Relaxed structures: Pm-3n Nb3Ge(110) on Fm-3m PbSe(110)

2 cells of Nb3Ge(110) on 3 of PbSe(110), with [1-10] along [1-1-2]; the film is strained by +3.7% and +3.7% in the plane and −2.7% along its normal. The learned potential PET-MAD placed the film on the substrate, for up to three pairs of terminations. DFT then relaxed up to 6 Å on each side of the interface, with the rest of the substrate held and the rest of the film rigid, and the same atoms of each slab alone.

The interface (16 Ge, 48 Nb, 33 Pb and 33 Se atoms), relaxed in r2SCAN+rVV10:
130
Lattice="4.3452 6.145 0 -8.6904 6.145 0 0 0 50.4" pbc="T T F"
Se -0.003 2.987 7.214
Se -4.348 9.132 7.214
Se -0.003 9.132 7.214
Pb 0.002 0.197 7.252
Pb -4.344 6.342 7.252
Pb 0.002 6.342 7.252
Pb -2.175 3.083 9.158
Pb 2.17 3.083 9.158
Se -6.516 6.138 9.182
Se -2.171 6.138 9.182
Se 2.174 6.138 9.182
Pb -2.175 9.228 9.158
Pb 0.001 0.026 11.565
Se 0.002 3.039 11.566
Pb -4.344 6.171 11.565
Pb 0.001 6.171 11.565
Se -4.343 9.184 11.566
Se 0.002 9.185 11.566
Pb -2.173 3.072 13.648
Pb 2.173 3.073 13.648
Se -6.518 6.145 13.648
Se -2.173 6.145 13.648
Se 2.173 6.145 13.648
Pb -2.173 9.217 13.648
Pb 0 0 15.82
Se -4.345 3.072 15.82
Se 0 3.072 15.82
Pb -4.345 6.145 15.82
Pb 0 6.145 15.82
Se -4.345 9.217 15.82
Pb -2.173 3.072 17.993
Pb 2.173 3.073 17.993
Se -6.518 6.145 17.993
Se -2.173 6.145 17.993
Se 2.173 6.145 17.993
Pb -2.173 9.217 17.993
Pb 0 0 20.165
Se -4.345 3.072 20.165
Se 0 3.072 20.165
Pb -4.345 6.145 20.165
Pb 0 6.145 20.165
Se -4.345 9.217 20.165
Pb -2.173 3.072 22.338
Pb 2.173 3.073 22.338
Se -6.518 6.145 22.338
Se -2.173 6.145 22.338
Se 2.173 6.145 22.338
Pb -2.173 9.217 22.338
Se -4.391 9.219 24.546
Se -0.033 9.167 24.531
Pb -4.329 12.231 24.535
Se -0.064 3.067 24.65
Pb -4.243 6.041 24.553
Pb 0.043 6.101 24.83
Se -6.41 6.111 26.329
Pb -2.269 8.987 26.543
Pb -6.576 9.058 26.625
Pb -2.197 2.917 26.734
Se -2.063 6.104 26.934
Se 2.046 6.175 27.096
Pb -4.654 4.592 28.403
Pb -4.445 10.709 28.851
Se -7.706 7.124 29.011
Pb -0.255 3.868 29.109
Se -4.274 7.487 29.306
Se -0.102 7.884 29.514
Nb -2.171 5.98 29.912
Nb 1.703 6.061 29.971
Nb -6.347 8.931 30.194
Nb -2.419 9.092 30.188
Nb -2.449 2.953 31.11
Nb -0.314 1.407 31.191
Nb -6.747 5.903 31.16
Nb -4.564 4.499 31.355
Nb 0.397 4.484 31.897
Nb -4.014 7.625 31.946
Nb -5.167 10.625 31.856
Nb -0.857 7.459 31.988
Ge -2.349 5.277 32.833
Ge 1.901 6.733 32.815
Ge -6.746 8.325 32.828
Ge -2.457 9.81 32.884
Nb -3.998 2.909 33.649
Nb -0.795 2.946 33.632
Nb -8.422 5.995 33.658
Nb -5.126 6.043 33.663
Nb 1.924 4.47 34.56
Nb -0.228 6.004 34.571
Nb -2.417 7.538 34.589
Nb -4.593 9.085 34.591
Nb -1.866 1.404 35.467
Nb -6.211 4.476 35.467
Nb -2.963 4.459 35.467
Nb -7.308 7.531 35.467
Ge -0.241 3.7 36.328
Ge -4.586 6.773 36.328
Ge -0.239 8.308 36.33
Ge -4.585 11.381 36.33
Nb -1.866 6.015 37.193
Nb 1.381 5.993 37.192
Nb -6.212 9.088 37.193
Nb -2.964 9.065 37.192
Nb -0.242 1.396 38.094
Nb -2.416 2.934 38.095
Nb -4.587 4.468 38.094
Nb -6.761 6.006 38.095
Nb 0.317 4.493 39.033
Nb -0.798 7.521 39.033
Nb -4.028 7.566 39.033
Nb -5.143 10.593 39.033
Ge 1.918 6.754 39.849
Ge -2.427 9.826 39.849
Ge -2.399 5.258 39.851
Ge -6.745 8.331 39.851
Nb -0.858 2.833 40.712
Nb -3.972 3.039 40.715
Nb -5.204 5.906 40.712
Nb -8.317 6.112 40.715
Nb 1.933 4.473 41.635
Nb -0.239 6.008 41.637
Nb -2.412 7.545 41.635
Nb -4.584 9.08 41.637
Nb -2.885 4.584 42.542
Nb 2.406 7.444 42.54
Nb -7.23 7.656 42.542
Nb -1.939 10.517 42.54
Ge -0.28 3.653 43.142
Ge -4.625 6.726 43.142
Ge -0.201 8.364 43.142
Ge -4.546 11.436 43.142

The strained slab of Pm-3n Nb3Ge(110) alone (16 Ge and 48 Nb atoms), relaxed in r2SCAN+rVV10:
64
Lattice="4.3452 6.145 0 -8.6904 6.145 0 0 0 25.92" pbc="T T F"
Nb -2.005 5.712 6.572
Nb 1.566 6.154 6.571
Nb -6.35 8.784 6.572
Nb -2.779 9.227 6.571
Nb -0.22 1.325 7.496
Nb -2.394 2.86 7.497
Nb -4.565 4.397 7.496
Nb -6.739 5.933 7.497
Nb 0.392 4.495 8.036
Nb -0.832 7.372 8.036
Nb -3.953 7.568 8.036
Nb -5.178 10.444 8.036
Ge -2.364 5.207 9.142
Ge 1.922 6.659 9.142
Ge -6.709 8.279 9.142
Ge -2.423 9.732 9.142
Nb -0.753 2.875 9.857
Nb -5.098 5.948 9.857
Nb 0.312 8.99 9.857
Nb -4.034 12.063 9.857
Nb 1.952 4.397 10.84
Nb -0.221 5.933 10.84
Nb -2.393 7.469 10.84
Nb -4.566 9.006 10.84
Nb -1.844 1.333 11.699
Nb -6.189 4.405 11.699
Nb -2.942 4.388 11.699
Nb -7.287 7.46 11.699
Ge -0.22 3.629 12.56
Ge -4.565 6.702 12.56
Ge -0.218 8.237 12.562
Ge -4.563 11.309 12.562
Nb -1.845 5.944 13.424
Nb 1.402 5.922 13.424
Nb -6.19 9.016 13.424
Nb -2.943 8.994 13.424
Nb -0.22 1.325 14.325
Nb -2.394 2.863 14.326
Nb -4.566 4.397 14.325
Nb -6.74 5.935 14.326
Nb 0.339 4.422 15.265
Nb -0.777 7.45 15.265
Nb -4.006 7.495 15.265
Nb -5.122 10.522 15.265
Ge -2.378 5.187 16.083
Ge 1.94 6.683 16.081
Ge -6.723 8.259 16.083
Ge -2.406 9.755 16.081
Nb -0.837 2.762 16.943
Nb -3.951 2.968 16.946
Nb -5.182 5.835 16.943
Nb -8.296 6.041 16.946
Nb 1.954 4.401 17.867
Nb -0.218 5.937 17.869
Nb -2.391 7.474 17.867
Nb -4.563 9.009 17.869
Nb -2.864 4.513 18.773
Nb 2.427 7.373 18.771
Nb -7.209 7.585 18.773
Nb -1.918 10.446 18.771
Ge -0.258 3.582 19.374
Ge -4.604 6.655 19.374
Ge -0.18 8.293 19.373
Ge -4.525 11.365 19.373

The interface (16 Ge, 48 Nb, 33 Pb and 33 Se atoms), relaxed in r2SCAN+rVV10:
130
Lattice="4.3452 6.145 0 -8.6904 6.145 0 0 0 50.4" pbc="T T F"
Se -0.003 2.987 6.628
Se -4.348 9.132 6.628
Se -0.003 9.132 6.628
Pb 0.002 0.197 6.666
Pb -4.344 6.342 6.666
Pb 0.002 6.342 6.666
Pb -2.175 3.083 8.572
Pb 2.17 3.083 8.572
Se -6.516 6.138 8.596
Se -2.171 6.138 8.596
Se 2.174 6.138 8.596
Pb -2.175 9.228 8.572
Pb 0.001 0.026 10.979
Se 0.002 3.039 10.98
Pb -4.344 6.171 10.979
Pb 0.001 6.171 10.979
Se -4.343 9.184 10.98
Se 0.002 9.185 10.98
Pb -2.173 3.072 13.062
Pb 2.173 3.073 13.062
Se -6.518 6.145 13.062
Se -2.173 6.145 13.062
Se 2.173 6.145 13.062
Pb -2.173 9.217 13.062
Pb 0 0 15.234
Se -4.345 3.072 15.234
Se 0 3.072 15.234
Pb -4.345 6.145 15.234
Pb 0 6.145 15.234
Se -4.345 9.217 15.234
Pb -2.173 3.072 17.407
Pb 2.173 3.073 17.407
Se -6.518 6.145 17.407
Se -2.173 6.145 17.407
Se 2.173 6.145 17.407
Pb -2.173 9.217 17.407
Pb 0 0 19.58
Se -4.345 3.072 19.58
Se 0 3.072 19.58
Pb -4.345 6.145 19.58
Pb 0 6.145 19.58
Se -4.345 9.217 19.58
Pb -2.173 3.072 21.752
Pb 2.173 3.073 21.752
Se -6.518 6.145 21.752
Se -2.173 6.145 21.752
Se 2.173 6.145 21.752
Pb -2.173 9.217 21.752
Se -4.293 3.045 23.926
Pb -0.022 6.204 23.902
Se 0.05 3.02 24.017
Pb -4.458 6.098 24.007
Se -4.43 9.145 24.037
Pb -4.267 12.209 24.003
Pb 2.126 3.037 25.977
Pb -2.288 3.205 25.959
Se 2.269 6.03 26.033
Se -2.234 6.119 25.973
Se -6.539 5.987 26.175
Pb -2.971 9.532 27.132
Pb -0.034 6.314 27.758
Se -0.358 9.087 27.919
Pb 0.072 0.934 28.37
Se -1.403 3.587 29.306
Pb -2.855 6.395 29.678
Se 1.848 3.211 30.002
Ge 1.594 7.473 30.146
Ge -2.781 10.729 30.069
Nb -0.923 8.705 30.489
Nb -0.055 5.331 30.642
Nb 3.386 5.534 30.673
Nb -4.457 8.505 30.728
Nb -0.553 2.338 31.566
Nb -2.782 3.824 31.588
Nb -7.056 7.007 31.586
Nb -4.929 5.42 31.677
Nb 2.207 3.995 32.518
Nb -2.113 7.005 32.471
Nb -3.321 9.976 32.537
Nb 0.999 6.873 32.568
Ge -0.575 4.642 33.343
Ge -0.573 9.227 33.334
Ge 3.786 6.218 33.367
Ge -4.894 7.739 33.369
Nb -3.284 5.41 34.138
Nb -2.177 2.374 34.189
Nb 1.059 2.356 34.17
Nb -6.528 5.434 34.169
Nb 1.602 5.429 35.135
Nb -0.58 6.973 35.122
Nb -2.725 8.49 35.124
Nb -4.9 10.02 35.117
Nb -0.015 0.821 36.005
Nb -4.36 3.894 36.005
Nb -1.112 3.876 36.005
Nb -5.457 6.949 36.005
Ge 1.61 3.118 36.866
Ge -2.735 6.19 36.866
Ge 1.612 7.726 36.868
Ge -2.734 10.798 36.868
Nb -0.015 5.432 37.73
Nb 3.232 5.41 37.729
Nb -4.36 8.505 37.73
Nb -1.113 8.483 37.729
Nb -0.571 2.347 38.603
Nb -2.737 3.875 38.603
Nb -4.916 5.42 38.603
Nb -7.082 6.947 38.603
Nb 2.171 3.915 39.566
Nb -2.175 6.988 39.566
Nb 1.078 6.975 39.594
Nb -3.268 10.047 39.594
Ge -0.574 4.642 40.328
Ge 3.776 6.182 40.338
Ge -4.919 7.715 40.328
Ge -0.569 9.255 40.338
Nb 0.995 2.255 41.221
Nb -3.351 5.327 41.221
Nb -2.123 2.448 41.418
Nb -6.468 5.521 41.418
Nb 1.593 5.378 42.077
Nb -0.601 6.931 42.075
Nb -2.753 8.451 42.077
Nb -4.946 10.003 42.075
Nb -0.04 0.8 42.919
Nb -4.386 3.873 42.919
Nb -0.932 4.136 43.019
Nb -5.278 7.209 43.019
Ge 1.584 3.089 43.651
Ge -2.761 6.161 43.651

The strained slab of Pm-3n Nb3Ge(110) alone (16 Ge and 48 Nb atoms), relaxed in r2SCAN+rVV10:
64
Lattice="4.3452 6.145 0 -8.6904 6.145 0 0 0 26.88" pbc="T T F"
Ge 1.535 7.612 6.632
Ge -2.81 10.684 6.632
Nb 3.357 5.579 7.321
Nb -0.988 8.652 7.321
Nb -0.117 5.286 7.425
Nb -4.462 8.358 7.425
Nb -0.663 2.215 8.264
Nb -2.813 3.736 8.264
Nb -5.008 5.288 8.264
Nb -7.158 6.809 8.264
Nb 2.149 3.86 8.938
Nb -2.197 6.932 8.938
Nb 0.927 6.742 9.085
Nb -3.418 9.815 9.085
Ge -0.634 4.536 9.987
Ge 3.692 6.046 9.968
Ge -4.979 7.609 9.987
Ge -0.653 9.119 9.968
Nb -2.27 2.225 10.745
Nb 1.012 2.255 10.73
Nb -6.615 5.298 10.745
Nb -3.334 5.328 10.73
Nb 1.547 5.309 11.71
Nb -0.632 6.85 11.71
Nb -2.798 8.381 11.71
Nb -4.977 9.922 11.71
Nb -0.079 0.711 12.578
Nb -4.424 3.783 12.578
Nb -1.176 3.766 12.578
Nb -5.521 6.838 12.578
Ge 1.546 3.007 13.439
Ge -2.799 6.08 13.439
Ge 1.547 7.615 13.441
Ge -2.798 10.688 13.441
Nb -0.079 5.322 14.303
Nb 3.168 5.3 14.303
Nb -4.425 8.395 14.303
Nb -1.177 8.372 14.303
Nb -0.635 2.237 15.176
Nb -2.801 3.764 15.176
Nb -4.981 5.309 15.176
Nb -7.146 6.837 15.176
Nb 2.106 3.805 16.14
Nb -2.239 6.877 16.14
Nb 1.014 6.864 16.168
Nb -3.332 9.937 16.168
Ge -0.638 4.532 16.902
Ge 3.712 6.072 16.912
Ge -4.983 7.604 16.902
Ge -0.633 9.145 16.912
Nb 0.93 2.144 17.794
Nb -3.415 5.217 17.794
Nb -2.187 2.338 17.991
Nb -6.532 5.41 17.991
Nb -0.665 6.82 18.648
Nb -5.01 9.893 18.648
Nb 1.528 5.268 18.65
Nb -2.817 8.34 18.65
Nb -0.105 0.69 19.492
Nb -4.45 3.762 19.492
Nb -0.997 4.026 19.593
Nb -5.342 7.099 19.593
Ge 1.52 2.978 20.225
Ge -2.825 6.051 20.225

The interface (16 Ge, 48 Nb, 33 Pb and 33 Se atoms), relaxed in r2SCAN+rVV10:
130
Lattice="4.3452 6.145 0 -8.6904 6.145 0 0 0 50.4" pbc="T T F"
Se -0.003 2.987 6.935
Se -4.348 9.132 6.935
Se -0.003 9.132 6.935
Pb 0.002 0.197 6.973
Pb -4.344 6.342 6.973
Pb 0.002 6.342 6.973
Pb -2.175 3.083 8.879
Pb 2.17 3.083 8.879
Se -6.516 6.138 8.903
Se -2.171 6.138 8.903
Se 2.174 6.138 8.903
Pb -2.175 9.228 8.879
Pb 0.001 0.026 11.286
Se 0.002 3.039 11.287
Pb -4.344 6.171 11.286
Pb 0.001 6.171 11.286
Se -4.343 9.184 11.287
Se 0.002 9.185 11.287
Pb -2.173 3.072 13.369
Pb 2.173 3.073 13.369
Se -6.518 6.145 13.369
Se -2.173 6.145 13.369
Se 2.173 6.145 13.369
Pb -2.173 9.217 13.369
Pb 0 0 15.541
Se -4.345 3.072 15.541
Se 0 3.072 15.541
Pb -4.345 6.145 15.541
Pb 0 6.145 15.541
Se -4.345 9.217 15.541
Pb -2.173 3.072 17.714
Pb 2.173 3.073 17.714
Se -6.518 6.145 17.714
Se -2.173 6.145 17.714
Se 2.173 6.145 17.714
Pb -2.173 9.217 17.714
Pb 0 0 19.886
Se -4.345 3.072 19.886
Se 0 3.072 19.886
Pb -4.345 6.145 19.886
Pb 0 6.145 19.886
Se -4.345 9.217 19.886
Pb -2.173 3.072 22.059
Pb 2.173 3.073 22.059
Se -6.518 6.145 22.059
Se -2.173 6.145 22.059
Se 2.173 6.145 22.059
Pb -2.173 9.217 22.059
Pb -0.006 6.148 24.233
Se -4.345 9.223 24.195
Se 0.056 3.081 24.308
Pb -8.637 6.138 24.256
Pb -4.401 6.168 24.258
Se -0.053 9.216 24.312
Se -6.519 6.152 26.327
Pb -2.167 3.091 26.443
Pb 2.178 3.126 26.387
Se -2.338 6.16 26.392
Se 2.346 6.15 26.401
Pb -2.178 9.196 26.388
Pb 0 6.166 28.191
Se -0.001 9.056 28.544
Se 0.008 3.269 28.55
Pb -8.401 6.551 28.839
Pb -4.653 5.778 28.873
Se -4.372 9.234 29.024
Ge -2.117 5.575 30.63
Ge 2.121 6.778 30.627
Ge -6.566 8.571 30.702
Ge -2.116 9.939 30.716
Nb 0.369 4.456 31.084
Nb -3.816 7.647 31.129
Nb -0.361 7.914 31.088
Nb -4.856 10.857 31.118
Nb -6.507 6.182 31.995
Nb -0.037 1.542 32.197
Nb -2.168 3.106 32.152
Nb -4.298 4.672 32.213
Nb 1.548 6.08 33.064
Nb -1.538 6.284 33.064
Nb -2.776 9.17 33.07
Nb -5.897 9.333 33.063
Ge -0.004 3.876 33.878
Ge -4.346 6.949 33.883
Ge 0.018 8.484 33.882
Ge -4.33 11.56 33.88
Nb -1.617 1.578 34.706
Nb -2.709 4.638 34.709
Nb -5.945 4.657 34.722
Nb -7.081 7.705 34.718
Nb 2.181 4.647 35.65
Nb 0.01 6.181 35.649
Nb -2.164 7.72 35.65
Nb -4.335 9.254 35.649
Nb -3.787 3.117 36.553
Nb -0.538 3.099 36.553
Nb -8.132 6.19 36.553
Nb -4.884 6.172 36.553
Ge -2.162 5.413 37.414
Ge 2.185 6.949 37.416
Ge -6.507 8.486 37.414
Ge -2.16 10.021 37.416
Nb 0.558 4.656 38.278
Nb -3.787 7.728 38.278
Nb -0.54 7.706 38.278
Nb -4.885 10.778 38.278
Nb 0.009 1.572 39.157
Nb -2.163 3.107 39.158
Nb -4.336 4.645 39.157
Nb -6.508 6.179 39.158
Nb -1.629 6.168 40.128
Nb 1.65 6.197 40.13
Nb -5.974 9.241 40.128
Nb -2.695 9.27 40.13
Ge 0.002 3.863 40.837
Ge -4.343 6.936 40.837
Ge 0.019 8.5 40.837
Ge -4.326 11.573 40.837
Nb -1.55 1.672 41.97
Nb -2.773 4.553 41.97
Nb -5.895 4.745 41.97
Nb -7.118 7.625 41.97
Nb 2.182 4.65 42.528
Nb 0.005 6.182 42.524
Nb -2.163 7.722 42.528
Nb -4.34 9.255 42.524
Nb -3.92 2.937 43.431
Nb -0.4 3.292 43.43
Nb -8.265 6.009 43.431
Nb -4.745 6.364 43.43

The strained slab of Pm-3n Nb3Ge(110) alone (16 Ge and 48 Nb atoms), relaxed in r2SCAN+rVV10:
64
Lattice="4.3452 6.145 0 -8.6904 6.145 0 0 0 25.92" pbc="T T F"
Ge -2.042 5.55 6.561
Ge 2.144 6.86 6.561
Ge -6.387 8.622 6.561
Ge -2.202 9.933 6.561
Nb 0.532 4.58 7.16
Nb -3.813 7.652 7.16
Nb -0.429 7.832 7.159
Nb -4.774 10.904 7.159
Nb 0.051 1.597 7.998
Nb -2.122 3.133 7.996
Nb -4.295 4.669 7.998
Nb -6.467 6.205 7.996
Nb 1.607 6.101 9.003
Nb -1.505 6.31 9.004
Nb -2.738 9.174 9.003
Nb -5.851 9.383 9.004
Ge 0.028 3.869 9.84
Ge -4.317 6.941 9.84
Ge 0.074 8.543 9.839
Ge -4.271 11.615 9.839
Nb -1.573 1.607 10.653
Nb -5.918 4.679 10.653
Nb -2.671 4.66 10.654
Nb -7.016 7.732 10.654
Nb 2.223 4.671 11.594
Nb 0.052 6.205 11.593
Nb -2.123 7.743 11.594
Nb -4.294 9.277 11.593
Nb -3.745 3.141 12.498
Nb -0.497 3.123 12.498
Nb -8.09 6.213 12.498
Nb -4.842 6.196 12.498
Ge -2.12 5.437 13.359
Ge 2.227 6.973 13.361
Ge -6.466 8.51 13.359
Ge -2.119 10.045 13.361
Nb 0.6 4.679 14.223
Nb -0.498 7.73 14.223
Nb -3.746 7.752 14.223
Nb -4.844 10.802 14.223
Nb 0.051 1.596 15.102
Nb -2.122 3.131 15.102
Nb -4.294 4.668 15.102
Nb -6.467 6.203 15.102
Nb -1.588 6.192 16.073
Nb 1.691 6.221 16.075
Nb -5.933 9.264 16.073
Nb -2.654 9.293 16.075
Ge 0.043 3.887 16.782
Ge -4.302 6.959 16.782
Ge 0.06 8.524 16.782
Ge -4.285 11.596 16.782
Nb -1.508 1.696 17.915
Nb -2.731 4.576 17.915
Nb -5.854 4.769 17.915
Nb -7.076 7.649 17.915
Nb 2.223 4.674 18.473
Nb 0.047 6.206 18.469
Nb -2.122 7.746 18.473
Nb -4.298 9.278 18.469
Nb -3.878 2.96 19.376
Nb -0.358 3.316 19.375
Nb -8.223 6.033 19.376
Nb -4.703 6.388 19.375
